Relaxed structures: P42/mnm MgH2(101) on P21 Te2O5(100)

3 cells of MgH2(101) on 2 of Te2O5(100), with [010] along [010]; the film is strained by +4.8% and −2.0% in the plane and −0.7% along its normal. The learned potential PET-MAD placed the film on the substrate, for up to three pairs of terminations. DFT then relaxed up to 6 Å on each side of the interface, with the rest of the substrate held and the rest of the film rigid, and the same atoms of each slab alone.

The interface (96 H, 48 Mg, 80 O and 32 Te atoms), relaxed in r2SCAN+rVV10:
256
Lattice="4.6808 0 0 0 15.8053 0 0 0 56" pbc="T T F"
O 2.295 4.751 7.558
O 2.295 12.654 7.558
O 0.811 2.86 8.82
O 0.811 10.763 8.82
Te 1.845 4.409 9.248
Te 1.845 12.311 9.248
O 2.746 6.081 9.791
O 2.746 13.983 9.791
Te 4.62 1.364 9.854
Te 4.62 9.267 9.854
O 1.593 0.471 9.959
O 1.593 8.374 9.959
O 3.033 3.404 10.384
O 3.033 11.306 10.384
O 0.617 5 10.665
O 0.617 12.902 10.665
O 3.911 0.094 11.383
O 0.459 2.379 11.431
Te 2.284 7.048 11.38
O 3.911 7.997 11.383
O 0.459 10.282 11.431
Te 2.284 14.95 11.38
Te 4.17 3.946 11.941
Te 4.17 11.849 11.941
O 3.298 5.524 12.402
O 3.298 13.427 12.402
O 3.079 2.778 13.028
O 3.079 10.681 13.028
O 0.756 4.254 13.349
O 0.756 12.156 13.349
O 0.985 1.481 14.027
O 0.985 9.383 14.027
Te 1.836 3.074 14.466
Te 1.836 10.977 14.466
O 2.779 4.661 14.967
O 2.779 12.563 14.967
O 1.652 6.994 15.136
Te 0.009 7.883 15.051
O 1.652 14.896 15.136
Te 0.009 15.786 15.051
O 3.064 2.071 15.607
O 3.064 9.974 15.607
O 0.724 3.552 15.996
O 0.724 11.454 15.996
O 3.993 6.532 16.467
O 3.993 14.434 16.467
O 0.438 0.962 16.636
Te 2.35 5.642 16.552
O 0.438 8.865 16.636
Te 2.35 13.545 16.552
Te 4.176 2.549 17.138
Te 4.176 10.452 17.138
O 3.325 4.142 17.576
O 3.325 12.045 17.576
O 3.051 1.407 18.203
O 3.051 9.309 18.203
O 0.71 2.811 18.584
O 0.71 10.713 18.584
O 0.985 0.075 19.21
O 0.985 7.978 19.21
Te 1.836 1.668 19.649
Te 1.836 9.571 19.649
O 2.779 3.255 20.151
Te 0.009 6.478 20.234
O 2.779 11.157 20.151
Te 0.009 14.38 20.234
O 1.652 5.588 20.32
O 1.652 13.491 20.32
O 3.064 0.666 20.79
O 3.064 8.568 20.79
O 0.724 2.146 21.18
O 0.724 10.049 21.18
Te 2.35 4.237 21.736
O 3.993 5.126 21.65
Te 2.35 12.139 21.736
O 3.993 13.029 21.65
O 0.438 7.459 21.82
O 0.438 15.362 21.82
Te 4.176 1.143 22.321
Te 4.176 9.046 22.321
O 3.325 2.736 22.76
O 3.325 10.639 22.76
O 3.056 7.929 23.402
O 3.056 15.751 23.386
O 0.706 1.409 23.758
O 0.716 9.322 23.808
O 0.998 6.598 24.295
O 0.886 14.489 24.479
Te 1.819 0.25 24.797
Te 1.851 8.159 24.882
O 1.477 4.009 25.106
Te 4.636 5.131 25.217
O 2.791 1.805 25.285
O 2.79 9.729 25.491
Te 0.006 12.912 25.592
O 1.707 12.176 25.724
O 3.09 7.107 25.943
O 2.92 15.041 26.089
O 0.683 0.828 26.337
O 0.713 8.543 26.459
Te 2.175 2.959 26.727
O 3.797 3.869 26.712
O 0.646 5.879 26.828
O 4.045 11.565 27.007
Te 2.386 10.681 27.133
O 0.258 13.997 27.174
Te 4.128 15.744 27.439
Te 4.27 7.41 27.595
O 3.115 1.446 27.854
O 3.377 9.219 28.215
H 1.895 8.327 28.603
O 1.106 7.908 29.003
O 0.195 15.704 29.116
H 2.479 13.686 29.545
H 1.843 3.029 29.678
H 2.5 11.063 29.651
H 2.615 5.69 29.777
H 2.522 0.448 30.224
Mg 3.637 9.661 30.27
Mg 1.072 1.431 30.436
Mg 3.195 4.093 30.493
Mg 1.175 6.672 30.536
Mg 1.511 12.419 30.516
Mg 3.6 14.891 30.552
H 4.24 7.84 31.033
H 0.365 10.628 31.026
H 4.237 2.566 31.095
H 0.229 5.135 31.132
H 4.576 13.225 31.161
H 0.195 0.056 31.516
H 2.558 9.324 31.941
H 1.948 6.726 32.245
H 2.201 11.94 32.2
H 2.612 14.514 32.224
H 1.925 1.553 32.334
H 2.583 4.093 32.275
Mg 3.467 7.799 32.844
Mg 1.189 10.413 32.834
Mg 3.489 2.453 32.922
Mg 3.618 13.072 32.949
Mg 1.089 5.104 32.953
Mg 1.232 15.732 33.001
H 4.335 6.22 33.622
H 0.267 8.853 33.576
H 4.449 11.474 33.64
H 4.378 0.94 33.732
H 0.242 3.558 33.669
H 0.336 14.122 33.689
H 2.624 7.694 34.623
H 2.079 10.282 34.587
H 2.634 2.428 34.691
H 2.004 5.075 34.673
H 2.656 12.934 34.651
H 2.067 15.569 34.705
Mg 3.511 0.838 35.39
Mg 1.171 3.474 35.39
Mg 3.511 6.106 35.39
Mg 1.171 8.742 35.39
Mg 3.511 11.374 35.39
Mg 1.171 14.011 35.39
H 0.277 1.926 36.136
H 4.403 4.556 36.133
H 0.277 7.194 36.136
H 4.403 9.825 36.133
H 0.277 12.463 36.136
H 4.403 15.093 36.133
H 2.621 0.758 37.113
H 2.066 3.391 37.111
H 2.621 6.027 37.113
H 2.066 8.659 37.111
H 2.621 11.295 37.113
H 2.066 13.928 37.111
Mg 1.171 1.846 37.855
Mg 3.511 4.478 37.855
Mg 1.171 7.114 37.855
Mg 3.511 9.746 37.855
Mg 1.171 12.383 37.855
Mg 3.511 15.015 37.855
H 0.277 0.298 38.602
H 4.403 2.928 38.598
H 0.277 5.566 38.602
H 4.403 8.196 38.598
H 0.277 10.835 38.602
H 4.403 13.465 38.598
H 2.066 1.763 39.576
H 2.621 4.399 39.578
H 2.066 7.031 39.576
H 2.621 9.667 39.578
H 2.066 12.3 39.576
H 2.621 14.935 39.578
Mg 1.171 0.218 40.32
Mg 3.511 2.85 40.321
Mg 1.171 5.486 40.32
Mg 3.511 8.118 40.321
Mg 1.171 10.755 40.32
Mg 3.511 13.387 40.321
H 4.403 1.3 41.064
H 0.277 3.938 41.067
H 4.403 6.568 41.064
H 0.277 9.206 41.067
H 4.403 11.837 41.064
H 0.277 14.475 41.067
H 2.066 0.135 42.042
H 2.621 2.771 42.044
H 2.066 5.403 42.042
H 2.621 8.039 42.044
H 2.066 10.672 42.042
H 2.621 13.307 42.044
Mg 3.511 1.222 42.786
Mg 1.171 3.858 42.786
Mg 3.511 6.49 42.786
Mg 1.171 9.126 42.786
Mg 3.511 11.759 42.786
Mg 1.171 14.395 42.786
H 0.314 2.265 43.5
H 4.369 4.899 43.5
H 0.314 7.533 43.5
H 4.369 10.168 43.5
H 0.314 12.801 43.5
H 4.369 15.436 43.5
H 2.642 1.111 44.511
H 2.046 3.744 44.508
H 2.642 6.38 44.511
H 2.046 9.012 44.508
H 2.642 11.648 44.511
H 2.046 14.281 44.508
Mg 1.203 2.165 45.24
Mg 3.481 4.798 45.24
Mg 1.203 7.433 45.24
Mg 3.481 10.066 45.24
Mg 1.203 12.702 45.24
Mg 3.481 15.335 45.24
H 0.298 0.575 45.885
H 4.388 3.211 45.883
H 0.298 5.844 45.885
H 4.388 8.48 45.883
H 0.298 11.112 45.885
H 4.388 13.748 45.883
H 2.038 2.042 47.037
H 2.649 4.677 47.038
H 2.038 7.311 47.037
H 2.649 9.945 47.038
H 2.038 12.579 47.037
H 2.649 15.213 47.038
Mg 0.995 0.409 47.643
Mg 3.694 3.043 47.643
Mg 0.995 5.678 47.643
Mg 3.694 8.312 47.643
Mg 0.995 10.946 47.643
Mg 3.694 13.58 47.643
H 4.397 1.551 48.43
H 0.288 4.186 48.432
H 4.397 6.82 48.43
H 0.288 9.455 48.432
H 4.397 12.088 48.43
H 0.288 14.723 48.432

The strained slab of P42/mnm MgH2(101) alone (96 H and 48 Mg atoms), relaxed in r2SCAN+rVV10:
144
Lattice="4.6808 0 0 0 15.8053 0 0 0 32" pbc="T T F"
H 2.647 0.496 6.663
H 2.089 3.13 6.661
H 2.653 5.764 6.661
H 2.084 8.4 6.66
H 2.65 11.032 6.659
H 2.086 13.668 6.662
Mg 1.376 1.639 7.446
Mg 3.364 4.271 7.446
Mg 1.379 6.904 7.444
Mg 3.361 9.54 7.446
Mg 1.379 12.173 7.445
Mg 3.36 14.809 7.447
H 4.408 2.622 8.045
H 0.336 5.254 8.047
H 4.406 7.895 8.049
H 0.333 10.524 8.048
H 4.406 13.163 8.05
H 0.332 15.792 8.049
H 2.07 1.459 9.207
H 2.669 4.091 9.205
H 2.073 6.725 9.203
H 2.667 9.361 9.205
H 2.072 11.995 9.204
H 2.666 14.63 9.206
Mg 3.572 2.501 9.844
Mg 1.167 5.135 9.843
Mg 3.572 7.77 9.844
Mg 1.167 10.405 9.843
Mg 3.572 13.038 9.844
Mg 1.165 15.672 9.843
H 4.409 0.92 10.574
H 0.329 3.552 10.574
H 4.408 6.187 10.573
H 0.33 8.82 10.575
H 4.407 11.456 10.574
H 0.327 14.09 10.577
H 2.684 2.405 11.587
H 2.053 5.04 11.585
H 2.683 7.672 11.588
H 2.053 10.308 11.585
H 2.684 12.941 11.588
H 2.052 15.578 11.586
Mg 3.539 0.81 12.299
Mg 1.199 3.446 12.298
Mg 3.539 6.078 12.299
Mg 1.199 8.715 12.298
Mg 3.539 11.347 12.299
Mg 1.199 13.983 12.298
H 0.305 1.898 13.045
H 4.431 4.528 13.042
H 0.305 7.167 13.045
H 4.431 9.797 13.042
H 0.305 12.435 13.045
H 4.431 15.065 13.042
H 2.649 0.731 14.022
H 2.094 3.364 14.02
H 2.649 5.999 14.022
H 2.094 8.632 14.02
H 2.649 11.267 14.022
H 2.094 13.9 14.02
Mg 1.199 1.818 14.764
Mg 3.539 4.45 14.764
Mg 1.199 7.086 14.764
Mg 3.539 9.719 14.764
Mg 1.199 12.355 14.764
Mg 3.539 14.987 14.764
H 0.305 0.27 15.51
H 4.431 2.9 15.507
H 0.305 5.539 15.51
H 4.431 8.169 15.507
H 0.305 10.807 15.51
H 4.431 13.437 15.507
H 2.094 1.735 16.485
H 2.649 4.371 16.487
H 2.094 7.004 16.485
H 2.649 9.639 16.487
H 2.094 12.272 16.485
H 2.649 14.908 16.487
Mg 1.199 0.19 17.229
Mg 3.539 2.822 17.23
Mg 1.199 5.458 17.229
Mg 3.539 8.091 17.23
Mg 1.199 10.727 17.229
Mg 3.539 13.359 17.23
H 4.431 1.272 17.972
H 0.305 3.91 17.976
H 4.431 6.541 17.972
H 0.305 9.179 17.976
H 4.431 11.809 17.972
H 0.305 14.447 17.976
H 2.094 0.107 18.951
H 2.649 2.743 18.953
H 2.094 5.376 18.951
H 2.649 8.011 18.953
H 2.094 10.644 18.951
H 2.649 13.28 18.953
Mg 3.539 1.194 19.695
Mg 1.199 3.83 19.695
Mg 3.539 6.463 19.695
Mg 1.199 9.099 19.695
Mg 3.539 11.731 19.695
Mg 1.199 14.367 19.695
H 0.342 2.237 20.408
H 4.396 4.871 20.409
H 0.342 7.505 20.408
H 4.396 10.14 20.409
H 0.342 12.774 20.408
H 4.396 15.408 20.409
H 2.67 1.084 21.42
H 2.074 3.716 21.417
H 2.67 6.352 21.42
H 2.074 8.985 21.417
H 2.67 11.62 21.42
H 2.074 14.253 21.417
Mg 1.231 2.137 22.148
Mg 3.509 4.77 22.149
Mg 1.231 7.406 22.148
Mg 3.509 10.039 22.149
Mg 1.231 12.674 22.148
Mg 3.509 15.307 22.149
H 0.326 0.548 22.793
H 4.415 3.184 22.791
H 0.326 5.816 22.793
H 4.415 8.452 22.791
H 0.326 11.085 22.793
H 4.415 13.72 22.791
H 2.066 2.015 23.946
H 2.676 4.649 23.947
H 2.066 7.283 23.946
H 2.676 9.917 23.947
H 2.066 12.552 23.946
H 2.676 15.186 23.947
Mg 1.022 0.382 24.552
Mg 3.721 3.016 24.552
Mg 1.022 5.65 24.552
Mg 3.721 8.284 24.552
Mg 1.022 10.918 24.552
Mg 3.721 13.553 24.552
H 4.425 1.524 25.338
H 0.316 4.159 25.341
H 4.425 6.792 25.338
H 0.316 9.427 25.341
H 4.425 12.061 25.338
H 0.316 14.696 25.341

The interface (96 H, 48 Mg, 80 O and 32 Te atoms), relaxed in r2SCAN+rVV10:
256
Lattice="4.6808 0 0 0 15.8053 0 0 0 53.76" pbc="T T F"
O 1.704 5.208 6.578
O 1.704 13.111 6.578
O 0.927 2.917 7.77
O 0.927 10.819 7.77
Te 1.797 4.562 8.237
Te 1.797 12.464 8.237
Te 0.091 1.402 8.791
O 2.829 6.149 8.794
Te 0.091 9.305 8.791
O 2.829 14.052 8.794
O 1.78 0.601 8.958
O 1.78 8.504 8.958
O 3.09 3.527 9.26
O 3.09 11.429 9.26
O 0.649 5.089 9.699
O 0.649 12.991 9.699
O 4.097 0.105 10.332
O 4.097 8.008 10.332
O 0.486 2.457 10.373
Te 2.425 7.148 10.376
O 0.486 10.359 10.373
Te 2.425 15.051 10.376
Te 4.166 3.996 10.89
Te 4.166 11.899 10.89
O 3.304 5.565 11.402
O 3.304 13.467 11.402
O 3.054 2.798 11.931
O 3.054 10.7 11.931
O 0.733 4.26 12.324
O 0.733 12.162 12.324
O 0.985 1.481 12.964
O 0.985 9.383 12.964
Te 1.836 3.074 13.403
Te 1.836 10.977 13.403
O 2.779 4.661 13.905
O 2.779 12.563 13.905
Te 0.009 7.883 13.989
Te 0.009 15.786 13.989
O 1.652 6.994 14.074
O 1.652 14.896 14.074
O 3.064 2.071 14.545
O 3.064 9.974 14.545
O 0.724 3.552 14.934
O 0.724 11.454 14.934
O 3.993 6.532 15.405
O 3.993 14.434 15.405
Te 2.35 5.642 15.49
Te 2.35 13.545 15.49
O 0.438 0.962 15.574
O 0.438 8.865 15.574
Te 4.176 2.549 16.076
Te 4.176 10.452 16.076
O 3.325 4.142 16.514
O 3.325 12.045 16.514
O 3.051 1.407 17.141
O 3.051 9.309 17.141
O 0.71 2.811 17.521
O 0.71 10.713 17.521
O 0.985 0.075 18.148
O 0.985 7.978 18.148
Te 1.836 1.668 18.587
Te 1.836 9.571 18.587
O 2.779 3.255 19.088
O 2.779 11.157 19.088
Te 0.009 6.478 19.172
Te 0.009 14.38 19.172
O 1.652 5.588 19.257
O 1.652 13.491 19.257
O 3.064 0.666 19.728
O 3.064 8.568 19.728
O 0.724 2.146 20.117
O 0.724 10.049 20.117
O 3.993 5.126 20.588
O 3.993 13.029 20.588
Te 2.35 4.237 20.674
Te 2.35 12.139 20.674
O 0.438 7.459 20.757
O 0.438 15.362 20.757
Te 4.176 1.143 21.259
Te 4.176 9.046 21.259
O 3.325 2.736 21.698
O 3.325 10.639 21.698
O 3.057 7.903 22.325
O 3.078 15.788 22.37
O 0.742 1.419 22.67
O 0.721 9.324 22.715
O 1.008 6.57 23.255
O 0.977 14.462 23.385
Te 1.814 0.276 23.787
Te 1.835 8.155 23.778
O 1.486 4.071 24.183
Te 4.593 5.115 24.214
O 2.79 1.842 24.297
O 2.825 9.727 24.321
O 1.591 12.055 24.52
Te 4.641 13.004 24.462
O 3.112 7.144 24.873
O 2.977 15.097 25.035
O 0.635 0.832 25.237
O 0.749 8.607 25.331
Te 2.19 2.954 25.739
O 3.828 3.856 25.677
O 0.524 5.974 25.808
Te 2.305 10.696 25.878
O 3.927 11.64 25.873
O 0.369 13.985 26.039
Te 4.192 7.482 26.478
Te 4.136 15.656 26.505
O 3.225 1.498 26.961
O 3.402 9.159 27.046
O 3.058 6.469 27.487
H 0.709 0.135 27.594
H 0.712 7.674 27.68
O 3.069 14.905 27.867
H 0.893 1.911 28.54
H 1.171 4.728 28.49
H 0.998 10.023 28.573
H 0.531 12.811 28.607
Mg 2.505 1 28.913
Mg 4.022 9.243 29.047
Mg 2.312 6.012 29.186
Mg 0.11 3.465 29.281
Mg 1.597 11.56 29.412
Mg 4.061 14.021 29.359
H 3.167 2.577 29.839
H 2.915 7.905 29.863
H 3.302 10.694 29.933
H 3.671 5.048 29.993
H 2.702 13.04 30.07
H 3.612 15.8 30.09
H 1.187 6.369 30.806
H 1.345 1.055 30.935
H 0.44 9.041 30.885
H 0.777 3.728 31.026
H 0.554 14.236 30.958
H 0.998 11.664 31.148
Mg 1.97 7.939 31.605
Mg 4.529 0.061 31.7
Mg 2.175 2.59 31.683
Mg 4.448 5.272 31.697
Mg 4.285 10.519 31.769
Mg 1.987 13.216 31.795
H 3.613 1.596 32.431
H 3.499 6.867 32.386
H 2.83 9.494 32.405
H 3.01 4.192 32.459
H 3.436 12.105 32.485
H 2.943 14.769 32.455
H 1.212 2.737 33.434
H 0.628 5.418 33.419
H 1.145 8.03 33.396
H 0.603 0.113 33.466
H 0.542 10.633 33.469
H 1.138 13.301 33.484
Mg 4.389 1.688 34.175
Mg 2.049 4.325 34.175
Mg 4.389 6.957 34.175
Mg 2.049 9.593 34.175
Mg 4.389 12.225 34.175
Mg 2.049 14.861 34.175
H 2.941 0.606 34.918
H 3.495 3.236 34.921
H 2.941 5.875 34.918
H 3.495 8.505 34.921
H 2.941 11.143 34.918
H 3.495 13.773 34.921
H 0.604 1.771 35.896
H 1.158 4.404 35.898
H 0.604 7.039 35.896
H 1.158 9.672 35.898
H 0.604 12.308 35.896
H 1.158 14.941 35.898
Mg 2.049 0.684 36.64
Mg 4.389 3.317 36.64
Mg 2.049 5.953 36.64
Mg 4.389 8.585 36.64
Mg 2.049 11.221 36.64
Mg 4.389 13.853 36.64
H 2.941 2.234 37.383
H 3.495 4.864 37.387
H 2.941 7.503 37.383
H 3.495 10.133 37.387
H 2.941 12.771 37.383
H 3.495 15.401 37.387
H 1.158 0.764 38.363
H 0.604 3.399 38.361
H 1.158 6.032 38.363
H 0.604 8.668 38.361
H 1.158 11.3 38.363
H 0.604 13.936 38.361
Mg 2.049 2.312 39.106
Mg 4.389 4.945 39.105
Mg 2.049 7.581 39.106
Mg 4.389 10.213 39.105
Mg 2.049 12.849 39.106
Mg 4.389 15.481 39.105
H 2.941 3.862 39.849
H 2.941 9.131 39.849
H 2.941 14.399 39.849
H 3.495 1.224 39.852
H 3.495 6.492 39.852
H 3.495 11.761 39.852
H 1.158 2.392 40.829
H 0.604 5.027 40.827
H 1.158 7.66 40.829
H 0.604 10.296 40.827
H 1.158 12.929 40.829
H 0.604 15.564 40.827
Mg 4.389 1.304 41.571
Mg 2.049 3.94 41.571
Mg 4.389 6.573 41.571
Mg 2.049 9.209 41.571
Mg 4.389 11.841 41.571
Mg 2.049 14.477 41.571
H 2.906 0.263 42.285
H 3.532 2.898 42.285
H 2.906 5.532 42.285
H 3.532 8.166 42.285
H 2.906 10.8 42.285
H 3.532 13.434 42.285
H 0.583 1.418 43.293
H 1.179 4.051 43.296
H 0.583 6.687 43.293
H 1.179 9.319 43.296
H 0.583 11.955 43.293
H 1.179 14.588 43.296
Mg 2.018 0.364 44.025
Mg 4.421 2.997 44.025
Mg 2.018 5.633 44.025
Mg 4.421 8.265 44.025
Mg 2.018 10.901 44.025
Mg 4.421 13.534 44.025
H 2.925 1.951 44.668
H 3.516 4.587 44.669
H 2.925 7.219 44.668
H 3.516 9.855 44.669
H 2.925 12.488 44.668
H 3.516 15.124 44.669
H 1.186 0.485 45.823
H 0.576 3.12 45.822
H 1.186 5.754 45.823
H 0.576 8.388 45.822
H 1.186 11.022 45.823
H 0.576 13.657 45.822
Mg 2.231 2.119 46.428
Mg 4.213 4.753 46.428
Mg 2.231 7.387 46.428
Mg 4.213 10.021 46.428
Mg 2.231 12.656 46.428
Mg 4.213 15.29 46.428
H 3.506 0.976 47.217
H 2.934 3.611 47.215
H 3.506 6.244 47.217
H 2.934 8.879 47.215
H 3.506 11.513 47.217
H 2.934 14.148 47.215
